Relaxed structures: Pm-3m CuAu3(100) on Fm-3m TbAs(100)

1 cell of CuAu3(100) on 1 of TbAs(100), with [001] along [011]; the film is strained by +3.0% and +3.0% in the plane and −4.4% along its normal. The learned potential PET-MAD placed the film on the substrate, for up to three pairs of terminations. DFT then relaxed up to 6 Å on each side of the interface, with the rest of the substrate held and the rest of the film rigid, and the same atoms of each slab alone.

The interface (4 As, 9 Au, 3 Cu and 4 Tb atoms), relaxed in r2SCAN+rVV10:
20
Lattice="4.1182 0 0 0 4.1182 0 0 0 33.6" pbc="T T F"
As 4.117 0.005 6.586
Tb 2.056 2.065 6.726
Tb 0 0.003 9.519
As 2.056 2.062 9.548
As 0.017 0.015 12.422
Tb 2.076 2.075 12.417
Tb 0.07 0.042 15.226
As 2.127 2.085 15.498
Au 0.261 2.171 17.459
Cu 2.324 0.161 17.629
Au 0.292 0.118 19.399
Au 2.382 2.2 19.46
Cu 2.385 0.131 21.312
Au 0.347 2.176 21.319
Au 0.365 0.117 23.207
Au 2.424 2.177 23.207
Au 0.364 2.175 25.108
Cu 2.427 0.121 25.159
Au 0.369 0.116 26.989
Au 2.425 2.178 26.988

The strained slab of Pm-3m CuAu3(100) alone (9 Au and 3 Cu atoms), relaxed in r2SCAN+rVV10:
12
Lattice="4.1182 0 0 0 4.1182 0 0 0 23.04" pbc="T T F"
Au 0.373 2.202 6.774
Cu 2.431 0.144 7.009
Au 0.372 0.143 8.715
Au 2.431 2.202 8.715
Cu 2.431 0.144 10.593
Au 0.373 2.202 10.613
Au 0.373 0.143 12.52
Au 2.432 2.203 12.521
Au 0.372 2.201 14.421
Cu 2.434 0.147 14.472
Au 0.377 0.142 16.303
Au 2.433 2.204 16.301

The interface (4 As, 9 Au, 3 Cu and 4 Tb atoms), relaxed in r2SCAN+rVV10:
20
Lattice="4.1182 0 0 0 4.1182 0 0 0 34.56" pbc="T T F"
As 4.117 0.005 6.892
Tb 2.056 2.065 7.032
Tb 0 0.003 9.825
As 2.056 2.062 9.854
As 4.116 0.033 12.739
Tb 2.057 2.092 12.735
Tb 4.115 0.135 15.591
As 2.056 2.165 15.715
Au 2.054 0.66 17.97
Au 4.113 2.7 18.124
Au 4.113 0.616 19.955
Cu 2.053 2.741 19.955
Au 2.053 0.627 21.837
Au 4.111 2.663 21.836
Au 4.113 0.596 23.735
Cu 2.049 2.657 23.754
Au 2.055 0.596 25.666
Au 4.114 2.655 25.666
Cu 2.057 2.656 27.381
Au 4.112 0.594 27.617

The strained slab of Pm-3m CuAu3(100) alone (9 Au and 3 Cu atoms), relaxed in r2SCAN+rVV10:
12
Lattice="4.1182 0 0 0 4.1182 0 0 0 23.04" pbc="T T F"
Au 2.049 0.662 6.762
Au 4.108 2.721 6.762
Au 4.109 0.662 8.633
Cu 2.049 2.722 8.616
Au 2.049 0.663 10.51
Au 4.107 2.721 10.51
Au 4.11 0.662 12.42
Cu 2.045 2.722 12.438
Au 2.051 0.662 14.351
Au 4.11 2.72 14.351
Cu 2.054 2.722 16.066
Au 4.109 0.66 16.302
